Relaxed structures from a DFT study of one W atom on free-standing pristine monolayer 1T-HfS2

They can include metastable forms and reference structures, such as a clean host or a free molecule. Learned potentials proposed many of the starting structures, and made any amorphous part.

A slab (Hf16S32W, net moment 2 μB), relaxed in r2SCAN+rVV10:
49
Lattice="14.5334 0 0 -7.2667 12.5863 0 0 0 17" pbc="T T F"
S 6.357 12.062 6.668
S 0.89 2.62 6.801
S 4.546 2.627 6.771
S 8.166 2.627 6.771
S 11.824 2.62 6.802
S -0.91 5.776 6.83
S 2.719 5.772 6.813
S 6.357 5.761 6.771
S 9.995 5.772 6.813
S -2.721 8.912 6.83
S 0.901 8.913 6.83
S 4.534 8.931 6.8
S 8.179 8.932 6.802
S 2.735 12.05 6.801
S -4.554 12.05 6.801
S -0.911 12.057 6.812
Hf 9.962 1.589 8.15
Hf 6.355 7.834 8.15
Hf 13.625 1.49 8.243
Hf 2.747 1.591 8.151
Hf 6.357 1.56 8.245
Hf 0.898 4.708 8.245
Hf 4.524 4.727 8.245
Hf 8.188 4.731 8.245
Hf 11.812 4.702 8.247
Hf 2.735 7.885 8.245
Hf 9.978 7.884 8.245
Hf -2.747 11.019 8.246
Hf 0.922 11.016 8.244
Hf 4.614 11.057 8.242
Hf 8.097 11.058 8.243
Hf -0.912 7.867 8.293
S 4.535 0.542 9.668
S 8.179 0.542 9.668
S -0.909 3.625 9.682
S 2.735 3.659 9.669
S 6.357 3.671 9.658
S 9.978 3.659 9.669
S -2.741 6.81 9.691
S 0.921 6.809 9.691
S 4.558 6.815 9.668
S 8.156 6.814 9.668
S -4.584 9.989 9.683
S -0.909 9.982 9.69
S 2.764 9.988 9.682
S 1.022 0.592 9.773
S 11.693 0.591 9.773
S 6.356 9.832 9.773
W 6.358 12.062 10.332

A slab (Hf16S32W, net moment 2 μB), relaxed in r2SCAN+rVV10:
49
Lattice="14.5334 0 0 -7.2667 12.5863 0 0 0 17" pbc="T T F"
S 8.172 8.79 6.673
S -4.434 12.125 6.673
S 6.248 12.125 6.673
S 0.907 2.631 6.768
S 4.577 2.641 6.765
S 8.173 2.623 6.807
S 11.769 2.641 6.764
S 6.36 5.729 6.766
S 9.987 5.729 6.765
S -0.92 5.764 6.766
S 2.733 5.764 6.766
S -2.72 8.912 6.769
S 0.907 8.928 6.766
S 4.533 8.912 6.769
S -0.876 12.086 6.765
S 2.689 12.086 6.765
Hf -6.359 11.014 7.836
Hf 2.77 1.597 8.146
Hf 13.576 1.598 8.144
Hf 6.361 7.816 8.148
Hf 9.985 7.816 8.146
Hf -2.685 11.046 8.147
Hf 4.498 11.047 8.146
Hf -2.717 4.727 8.235
Hf 0.907 4.73 8.2
Hf 4.529 4.726 8.235
Hf -0.907 7.866 8.2
Hf 2.719 7.867 8.201
Hf 0.905 11.002 8.235
Hf 6.367 1.581 8.257
Hf 9.978 1.581 8.257
Hf 8.173 4.71 8.258
S 4.516 0.511 9.638
S 11.831 0.512 9.637
S -0.904 3.664 9.642
S 2.717 3.664 9.643
S -2.73 6.827 9.643
S 0.906 6.818 9.641
S 4.543 6.827 9.643
S 8.174 6.846 9.639
S -0.919 9.964 9.643
S 2.733 9.964 9.643
S 8.173 0.522 9.687
S 0.906 0.623 9.681
S 6.353 3.674 9.687
S 9.994 3.674 9.687
S -4.457 9.915 9.682
S 6.271 9.916 9.683
W -6.359 11.013 10.327

A slab (Hf16S32W, net moment 2 μB), relaxed in r2SCAN+rVV10:
49
Lattice="14.5334 0 0 -7.2667 12.5863 0 0 0 17" pbc="T T F"
S -4.581 12.086 6.668
S 0.886 2.643 6.801
S 4.486 2.643 6.801
S 8.143 2.648 6.769
S 11.762 2.648 6.769
S -0.942 5.794 6.811
S 2.686 5.798 6.829
S 6.314 5.794 6.811
S 9.953 5.784 6.769
S 0.875 8.936 6.83
S 4.497 8.936 6.83
S -2.758 8.953 6.799
S 8.129 8.953 6.799
S -0.958 12.072 6.8
S 2.686 12.08 6.811
S 6.33 12.072 6.8
Hf 6.346 1.61 8.149
Hf 13.559 1.61 8.149
Hf 9.953 7.859 8.149
Hf 2.686 1.51 8.243
Hf 9.953 1.577 8.243
Hf 0.876 4.725 8.245
Hf 4.496 4.725 8.245
Hf 8.123 4.749 8.242
Hf 11.783 4.749 8.242
Hf -0.959 7.902 8.244
Hf 6.331 7.902 8.244
Hf 0.851 11.036 8.245
Hf 4.52 11.035 8.245
Hf -6.324 11.078 8.241
Hf -2.838 11.078 8.241
Hf 2.686 7.887 8.29
S 8.131 0.565 9.667
S 11.775 0.565 9.667
S 2.686 3.648 9.682
S -0.96 3.681 9.666
S 6.332 3.681 9.666
S 9.953 3.695 9.657
S -2.781 6.836 9.666
S 0.855 6.832 9.69
S 4.517 6.832 9.69
S 8.153 6.836 9.666
S -0.988 10.01 9.681
S 2.686 10.004 9.69
S 6.36 10.01 9.681
S 0.754 0.613 9.772
S 4.618 0.613 9.772
S -4.581 9.855 9.77
W -4.581 12.084 10.332

A slab (Hf16S32W, net moment 2 μB), relaxed in r2SCAN+rVV10:
49
Lattice="14.5334 0 0 -7.2667 12.5863 0 0 0 17" pbc="T T F"
S 11.424 2.745 6.698
S 1.338 2.758 6.694
S -0.89 5.682 7.038
S 2.827 5.791 7.114
S 9.924 5.785 7.106
S -2.73 8.883 7.094
S 0.949 8.883 7.098
S -4.497 12.073 7.069
S -0.893 12.059 7.088
S 2.715 12.066 7.069
Hf -0.879 1.883 7.197
S 4.59 2.68 7.181
S 8.15 2.682 7.174
S 4.565 8.891 7.22
S 8.181 8.889 7.213
S 6.37 11.968 7.192
S 6.373 5.873 7.263
Hf 1.022 4.709 8.397
Hf 11.727 4.705 8.39
Hf 10.092 1.532 8.535
Hf -0.894 7.824 8.459
Hf -2.672 11.013 8.538
Hf 0.883 11.01 8.536
Hf 2.628 1.529 8.55
Hf 6.368 1.591 8.555
Hf 4.576 4.705 8.64
Hf 8.171 4.707 8.636
Hf -4.531 7.893 8.603
Hf 2.747 7.893 8.614
Hf -6.19 11.053 8.58
Hf 4.408 11.051 8.591
Hf 6.375 7.932 8.721
W 13.657 0.455 9.425
S -0.884 3.01 9.398
S 4.567 0.511 9.94
S 8.179 0.512 9.938
S -2.656 6.685 9.913
S 0.87 6.689 9.919
S -0.893 9.897 9.947
S 2.652 3.672 9.969
S 10.097 3.671 9.961
S -4.417 9.917 10.035
S 2.633 9.924 10.042
S 6.377 10.337 10.041
S 6.376 3.661 10.078
S 4.542 6.849 10.095
S 8.21 6.848 10.091
S 1.333 0.361 10.306
S 11.432 0.386 10.277

A slab (Hf16S32W, net moment 2 μB), relaxed in r2SCAN+rVV10:
49
Lattice="14.5334 0 0 -7.2667 12.5863 0 0 0 17" pbc="T T F"
S 5.949 11.828 6.38
S 4.531 2.617 7.437
S 0.901 8.914 7.441
S 4.634 8.868 7.428
S 2.727 12.167 7.428
S 8.176 2.666 7.524
S 2.7 5.746 7.481
S 6.396 5.751 7.524
S -0.943 12.054 7.483
S 0.762 2.548 7.621
S 11.852 2.664 7.643
S -0.922 5.761 7.552
S 9.994 5.772 7.589
S -2.741 8.911 7.554
S 8.231 8.935 7.645
S -4.681 11.974 7.623
W 0.22 0.128 7.679
Hf 4.83 11.182 8.559
Hf 2.792 1.614 8.882
Hf 6.367 1.551 8.903
Hf 4.524 4.742 8.902
Hf -0.853 7.901 8.948
Hf 2.764 7.934 8.875
Hf 0.983 11.017 8.876
Hf 9.954 1.584 8.956
Hf 0.911 4.72 8.977
Hf -2.736 4.801 9.037
Hf -4.479 7.82 9.039
Hf 6.346 7.831 8.957
Hf -2.726 11.019 8.98
Hf 8.155 4.71 9.057
Hf 13.405 1.811 9.387
Hf 8.268 10.706 9.389
S 0.847 0.491 10.194
S 2.852 10.039 10.177
S 0.973 6.861 10.348
S 11.687 0.415 10.401
S 8.142 0.509 10.357
S 4.54 0.557 10.379
S 6.307 3.644 10.373
S 2.75 3.657 10.377
S 9.981 3.666 10.447
S 4.509 6.799 10.357
S 8.163 6.813 10.448
S 6.2 9.917 10.402
S -0.84 10.001 10.35
S -2.662 6.856 10.468
S -0.891 3.926 10.617
S -4.315 9.854 10.62

A slab (Hf16S32W), relaxed in r2SCAN+rVV10:
49
Lattice="14.5334 0 0 -7.2667 12.5863 0 0 0 17" pbc="T T F"
W 0.906 0.526 6.906
S 4.651 2.688 7.049
S 11.695 2.688 7.05
S 0.907 2.84 7.032
S -4.357 11.955 7.034
S 6.169 11.955 7.033
S 8.172 2.639 7.147
S 6.371 5.763 7.148
S 9.975 5.761 7.148
S 8.173 8.789 7.051
S -0.914 5.815 7.181
S 2.727 5.816 7.181
S -2.69 8.89 7.182
S 0.906 8.917 7.224
S 4.503 8.89 7.182
S -0.87 12.043 7.182
S 2.682 12.043 7.181
Hf 2.935 1.697 8.498
Hf 13.41 1.695 8.498
Hf 8.174 10.77 8.5
Hf 6.398 1.564 8.585
Hf 9.947 1.564 8.585
Hf 0.907 4.731 8.619
Hf 8.173 4.722 8.633
Hf -2.738 4.762 8.585
Hf 4.552 4.763 8.585
Hf -4.513 7.836 8.586
Hf 6.326 7.837 8.586
Hf -2.718 11.01 8.62
Hf 4.531 11.01 8.619
Hf -0.903 7.872 8.661
Hf 2.716 7.873 8.661
Hf 0.906 11.006 8.66
S 0.906 0.527 9.407
S 4.557 0.56 10.022
S 11.788 0.56 10.022
S -0.948 3.67 10.021
S 2.762 3.671 10.022
S 6.352 3.67 10.028
S 9.993 3.67 10.028
S 8.173 6.822 10.029
S -4.564 9.932 10.023
S 6.377 9.934 10.023
S 8.173 0.553 10.059
S -2.75 6.805 10.059
S 0.907 6.807 10.094
S 4.563 6.806 10.059
S -0.92 9.971 10.094
S 2.733 9.971 10.094

A slab (Hf16S32W, net moment 2 μB), relaxed in r2SCAN+rVV10:
49
Lattice="14.5334 0 0 -7.2667 12.5863 0 0 0 17" pbc="T T F"
S -4.173 12.216 6.71
S 5.928 12.226 6.698
S -0.953 5.746 6.904
S 2.714 5.746 6.902
S 0.88 8.933 6.917
S 0.88 2.257 6.955
S 4.622 2.673 6.956
S 8.148 2.698 7.047
S 11.673 2.676 6.958
S -2.842 8.923 7.032
S 4.605 8.922 7.029
S 6.385 5.907 7.079
S 9.911 5.909 7.081
S -0.926 12.082 7.056
S 2.689 12.083 7.055
S 8.144 9.584 7.6
W -6.392 12.14 7.572
Hf 0.881 4.665 8.276
Hf 2.848 1.544 8.409
Hf 13.447 1.543 8.412
Hf 4.509 4.702 8.386
Hf 11.786 4.702 8.39
Hf -0.916 7.888 8.357
Hf 2.679 7.889 8.356
Hf 0.884 11.003 8.438
Hf 4.62 11.064 8.45
Hf 6.371 1.582 8.457
Hf 9.926 1.581 8.457
Hf 8.148 4.77 8.536
Hf -2.846 11.063 8.456
Hf -4.472 7.888 8.604
Hf 6.234 7.886 8.602
S 0.882 6.723 9.733
S 0.883 0.627 9.805
S -0.927 3.704 9.781
S 2.69 3.704 9.778
S -0.897 9.914 9.818
S 2.663 9.915 9.815
Hf 8.142 10.712 9.801
S 4.541 0.526 9.926
S 8.148 0.536 9.906
S 11.753 0.523 9.926
S 6.308 3.711 9.898
S 9.986 3.71 9.9
S -2.668 6.808 9.887
S 4.428 6.805 9.884
S 8.147 6.911 9.959
S -4.165 9.845 10.3
S 5.921 9.84 10.302

A slab (Hf16S32W, net moment 2 μB), relaxed in r2SCAN+rVV10:
49
Lattice="14.5334 0 0 -7.2667 12.5863 0 0 0 17" pbc="T T F"
S 8.087 8.516 6.699
S -4.225 12.369 6.702
S -2.797 8.979 7.042
S 0.931 2.663 7.073
S 9.969 5.706 7.115
S -0.944 5.786 7.1
S 2.726 5.791 7.092
S 4.539 8.907 7.074
S 0.895 8.971 7.099
S -0.847 12.147 7.114
S 4.615 2.647 7.181
S 11.786 2.648 7.22
S 6.395 5.73 7.183
Hf -6.088 10.875 7.201
S 2.711 12.103 7.219
S 6.281 12.131 7.195
S 8.267 2.592 7.266
Hf 9.937 7.809 8.398
Hf -2.684 11.124 8.398
Hf 2.643 1.533 8.545
Hf 0.931 4.775 8.54
Hf -0.941 7.909 8.464
Hf 2.709 7.854 8.542
Hf 6.376 7.999 8.55
Hf 6.358 1.618 8.642
Hf -0.797 1.705 8.592
Hf -2.701 4.723 8.612
Hf 4.562 4.734 8.56
Hf 8.156 4.733 8.644
Hf 4.504 10.884 8.588
Hf 0.938 11.025 8.61
Hf 10.049 1.563 8.723
S -5.112 10.312 9.402
W 7.207 11.589 9.429
S 2.722 3.708 9.943
S 4.529 6.837 9.944
S -2.807 6.95 9.92
S -1.044 10.005 9.919
S 12.135 0.357 10.045
S 4.5 0.468 9.969
S -0.889 3.808 10.043
S 0.854 6.872 9.951
S 8.225 6.916 9.971
S 2.635 9.914 10.041
S 8.196 0.515 10.096
S 6.353 3.697 10.082
S 10.03 3.69 10.097
S 0.982 0.964 10.291
S 6.027 9.714 10.301
